Relaxed surfaces of Sc5SiTe5 (C2/m)

Miller indices refer to the conventional cell with roughly a = 13.0 Å, b = 5.8 Å, c = 8.2 Å, beta = 108.7°. A slab's termination, or an adsorbate's site, needn't be the most stable one. Unless it was free, the lattice is the bulk crystal's, which may come from another functional.

A (110) slab (20 Sc, 4 Si and 20 Te atoms), relaxed in r2SCAN+rVV10:
44
Lattice="8.1328 0 0 -3.993 13.5353 0 0 0 25.3515" pbc="T T F"
Sc 4.166 13.283 8.076
Te 0.038 4.637 8.181
Te -1.95 11.46 8.218
Te 2.053 11.516 8.15
Te 4.061 4.641 8.269
Sc 1.99 3.039 9.448
Sc 6.168 3.073 9.442
Sc 0.178 9.735 9.444
Sc 3.994 9.755 9.422
Te -1.987 7.867 9.629
Te 4.079 1.081 9.764
Si 2.078 8.027 10.093
Si -0.001 1.24 10.168
Sc 0.153 6.208 10.659
Sc 3.989 6.224 10.656
Sc -2.048 12.994 10.83
Sc 2.196 12.96 10.824
Te 2.106 4.354 11.935
Te 6.114 4.437 11.883
Te 4.194 11.04 11.915
Te 0.021 11.115 11.852
Sc 0 2.486 12.697
Sc 2.07 9.216 12.655
Te 6.009 0.662 13.436
Te -0.036 7.349 13.416
Te 2.049 0.587 13.499
Te 4.089 7.266 13.468
Sc 0.125 12.243 14.522
Sc 4.013 12.278 14.527
Sc 1.917 5.494 14.693
Sc 6.214 5.478 14.695
Si 2.071 10.462 15.183
Si -0.008 3.676 15.258
Te -2.009 10.621 15.588
Te 4.057 3.835 15.722
Sc 6.209 1.948 15.93
Sc 1.892 1.968 15.908
Sc 4.034 8.629 15.909
Sc 0.08 8.663 15.903
Te 4.02 0.242 17.134
Te -1.991 7.061 17.082
Te 0.017 0.187 17.201
Te 2.032 7.066 17.17
Sc 2.043 11.954 17.276

A (40-1) slab (40 Sc, 8 Si and 40 Te atoms), relaxed in r2SCAN+rVV10:
88
Lattice="11.5579 0 0 2.8895 15.4587 0 0 0 27.7785" pbc="T T F"
Te 8.669 3.687 7.37
Te 11.57 9.733 7.457
Te 5.767 9.762 7.488
Sc 8.675 9.712 8.149
Sc 2.883 9.701 8.157
Te 5.677 1.059 8.388
Te 11.66 1.062 8.387
Sc 8.668 1.29 8.642
Sc 2.89 0.793 8.854
Si 8.668 7.402 9.142
Si 2.89 7.382 9.179
Sc 5.785 7.502 9.207
Sc 11.552 7.497 9.206
Te 11.559 13.933 9.412
Te 5.778 13.603 9.531
Sc 8.668 4.866 9.899
Sc 2.864 14.043 9.907
Sc 8.694 14.04 9.91
Te 5.733 4.757 10.099
Te 11.605 4.754 10.1
Sc 2.891 5.053 10.317
Te 2.813 11.22 10.527
Te 8.744 11.219 10.528
Sc 5.769 1.975 11.282
Sc 11.568 1.975 11.283
Te 2.89 2.207 11.274
Te 8.669 2.233 11.31
Sc 2.889 8.534 11.63
Sc 8.669 8.493 11.604
Te 5.779 8.627 11.802
Te 11.558 8.608 11.812
Sc 5.778 14.844 12.229
Sc 11.558 14.915 12.243
Si 2.882 14.958 12.329
Si 8.676 14.956 12.33
Te 8.667 5.831 12.796
Te 2.89 5.875 12.948
Sc 5.796 5.916 12.958
Sc 11.541 5.903 12.961
Sc 2.883 12.427 13.178
Sc 8.676 12.418 13.179
Te 5.78 12.2 13.401
Te 11.557 12.235 13.414
Te 5.767 3.216 13.887
Te 11.57 3.209 13.892
Te 8.669 9.649 14.364
Te 2.888 9.684 14.378
Sc 5.786 9.457 14.6
Sc 11.551 9.466 14.6
Te 2.889 0.549 14.831
Sc 5.796 0.521 14.817
Sc 11.541 0.508 14.82
Te 8.669 0.594 14.983
Si 5.786 6.925 15.45
Si 11.551 6.927 15.448
Sc 2.89 7.04 15.55
Sc 8.668 6.968 15.536
Te 2.889 13.256 15.977
Te 8.669 13.275 15.967
Sc 5.779 13.35 16.149
Sc 11.558 13.39 16.174
Te 2.889 4.218 16.505
Te 8.668 4.192 16.468
Sc 5.769 4.45 16.496
Sc 11.568 4.449 16.497
Te 5.855 10.664 17.251
Te 11.482 10.664 17.25
Sc 2.888 1.371 17.462
Te 5.732 1.67 17.679
Te 11.604 1.668 17.68
Sc 8.669 1.559 17.879
Sc 5.804 7.841 17.872
Sc 11.532 7.844 17.869
Te 2.89 8.281 18.248
Te 8.668 7.95 18.367
Sc 2.884 14.381 18.572
Sc 8.674 14.387 18.573
Si 5.779 14.501 18.599
Si 11.558 14.481 18.636
Sc 2.889 5.632 18.924
Sc 8.668 5.135 19.137
Te 5.676 5.363 19.391
Te 11.66 5.365 19.39
Sc 5.786 12.182 19.622
Sc 11.552 12.172 19.629
Te 2.902 12.121 20.291
Te 8.657 12.151 20.321
Te 8.668 2.738 20.409

A (021) slab (40 Sc, 8 Si and 40 Te atoms), relaxed in r2SCAN+rVV10:
88
Lattice="12.2433 0 0 -5.3508 17.3669 0 0 0 25.7218" pbc="T T F"
Te 10.264 0.765 6.788
Te 5.181 6.189 7.707
Te 2.397 14.845 7.737
Te 0.195 11.304 8.122
Sc 0.193 1.528 8.201
Te 2.837 2.621 8.167
Sc -2.315 10.226 8.326
Sc 5.032 15.904 8.454
Sc 7.757 6.818 8.705
Si -1.997 7.817 8.927
Sc 5.455 3.668 9.093
Sc 2.834 12.376 9.054
Te 5.667 13.11 9.112
Si -4.605 16.566 9.113
Te 8.368 4.171 9.248
Sc 0.562 8.69 9.436
Sc 3.249 0.047 9.486
Te 6.073 0.878 9.548
Te 3.382 9.55 9.489
Te 1.418 6.02 9.724
Te -1.253 14.703 9.717
Sc -1.383 5.45 9.993
Sc -4.072 14.199 9.967
Sc 4.17 6.806 10.376
Sc 1.493 15.507 10.36
Te -3.331 11.369 10.604
Te -0.605 2.694 10.663
Sc -0.416 12.202 10.927
Sc 2.267 3.536 10.96
Te 6.801 7.893 11.075
Te 4.134 16.591 11.079
Si 4.782 4.383 11.538
Si 2.107 13.05 11.494
Sc 9.556 8.645 11.595
Sc -5.346 17.357 11.64
Sc 7.395 5.093 11.91
Sc 4.714 13.8 11.864
Te 2.755 0.836 12.139
Te 0.064 9.49 12.08
Sc 2.794 10.52 12.222
Sc 5.474 1.873 12.258
Te 10.207 6.014 12.645
Te 7.511 14.687 12.632
Te 5.498 11.228 12.793
Te 8.172 2.548 12.929
Te 3.463 7.763 13.077
Te 0.808 16.456 13.09
Sc 10.876 3.256 13.5
Sc 8.196 11.903 13.464
Te 1.362 4.286 13.641
Te -1.328 12.94 13.583
Sc 6.275 8.684 13.811
Sc 3.605 17.343 13.858
Sc 4.114 5.131 14.127
Sc 1.422 13.787 14.082
Si 11.563 0.726 14.228
Si 8.888 9.393 14.183
Te 6.869 5.883 14.647
Te 4.186 14.553 14.643
Sc 1.843 1.575 14.795
Sc -0.84 10.24 14.762
Te 4.758 2.408 15.118
Te 2.032 11.083 15.058
Sc 9.5 6.971 15.346
Sc 6.826 15.637 15.362
Sc 2.81 8.326 15.729
Sc 0.148 16.944 15.754
Te 0.009 7.756 15.998
Te -2.671 16.44 16.005
Te 10.288 4.227 16.233
Te 7.597 12.898 16.174
Sc -1.823 13.73 16.236
Sc 0.865 5.087 16.286
Te 5.302 9.606 16.474
Te 8.003 0.667 16.61
Sc 8.215 10.108 16.629
Si 0.68 14.577 16.609
Sc 10.835 1.401 16.668
Si 3.424 5.959 16.795
Sc 5.913 6.959 17.017
Sc 3.287 15.24 17.268
Sc 3.742 3.55 17.396
Sc 1.234 12.249 17.521
Te 1.231 2.473 17.599
Te -1.41 11.155 17.555
Te 8.489 7.588 18.015
Te 5.922 16.299 17.984
Te 3.406 13.012 18.934

A (130) slab (30 Sc, 6 Si and 30 Te atoms), relaxed in r2SCAN+rVV10 with the first 25 atoms held:
66
Lattice="8.1328 0 0 -1.923 18.5854 0 0 0 26.0037" pbc="T T F"
Te 6.232 14.982 10.942
Te 2.128 15.073 10.928
Sc 4.14 12.989 11.256
Te 6.152 10.906 11.584
Te 2.048 10.996 11.569
Sc 0.155 8.807 11.914
Sc 3.997 8.822 11.912
Si 2.07 6.944 12.207
Te 6.136 6.944 12.207
Sc 0.143 5.066 12.503
Sc 3.985 5.08 12.501
Te 2.092 2.892 12.845
Te 6.121 2.982 12.831
Sc 0 0.898 13.159
Te 0.089 17.4 13.487
Te 4.118 17.491 13.472
Sc 2.225 15.302 13.817
Sc 6.067 15.317 13.815
Te 0.073 13.438 14.11
Si 4.14 13.438 14.11
Sc 2.212 11.56 14.406
Sc 6.055 11.575 14.403
Te 4.162 9.386 14.748
Te 0.058 9.477 14.734
Sc 2.07 7.393 15.062
Te 4.112 16.37 7.536
Te 0.128 16.316 7.604
Te 0.067 12.364 7.772
Sc 6.223 18.085 7.955
Sc 6.074 14.313 8.228
Sc 2.233 14.284 8.261
Si 4.153 12.476 8.476
Sc 2.215 10.632 8.807
Sc 6.057 10.62 8.827
Te 4.124 8.479 8.883
Te 0.102 8.562 8.919
Te 0.027 4.457 9.486
Te 4.038 4.388 9.564
Sc 2.069 6.555 9.636
Te 4.082 0.478 9.907
Sc 1.943 2.4 10.114
Sc 6.218 2.415 10.125
Si 0.001 0.485 10.358
Sc 4.263 17.148 10.524
Sc 0.026 17.165 10.544
Te -0.019 5.359 15.345
Te 4.072 5.263 15.36
Sc 6.224 3.17 15.935
Si 0.007 1.28 15.967
Sc 1.922 3.19 15.961
Sc -0.023 17.971 16.196
Sc 4.294 17.984 16.217
Te 4.054 1.307 16.428
Sc 4.131 13.841 16.674
Te 2.175 15.992 16.749
Te 6.196 15.902 16.786
Te 6.105 11.822 17.377
Te 2.09 11.895 17.427
Sc 0.16 9.748 17.503
Sc 4.003 9.739 17.528
Si 2.067 7.9 17.765
Sc 0.099 6.019 18.098
Sc 4.019 5.99 18.082
Te 6.141 4.102 18.632
Te 6.145 8.058 18.576
Te 2.037 4.067 18.745

A (110) slab (10 Sc, 2 Si and 10 Te atoms), relaxed in r2SCAN+rVV10 with the first 7 atoms held:
22
Lattice="7.0771 0 0 -2.3787 7.7772 0 0 0 24.49" pbc="T T F"
Sc -0.109 1.97 10.868
Sc -1.351 6.076 10.875
Te 2.361 0.745 11.814
Te 1.103 4.573 11.775
Sc 2.339 7.056 12.676
Te 4.696 5.589 13.537
Te 5.953 1.76 13.576
Sc 0.247 0.065 8.057
Te 0.162 6.345 8.099
Te 1.355 2.55 8.19
Sc 3.629 0.969 9.347
Sc 2.408 5.063 9.392
Te 4.806 3.551 9.71
Si 3.468 7.406 10.126
Sc 1.285 0.231 14.698
Sc 0.036 4.36 14.697
Si 1.206 6.713 15.18
Te 2.224 2.759 15.611
Sc 4.698 1.287 16.044
Sc 3.42 5.354 16.046
Te 5.638 3.821 17.079
Te 4.511 7.682 17.183
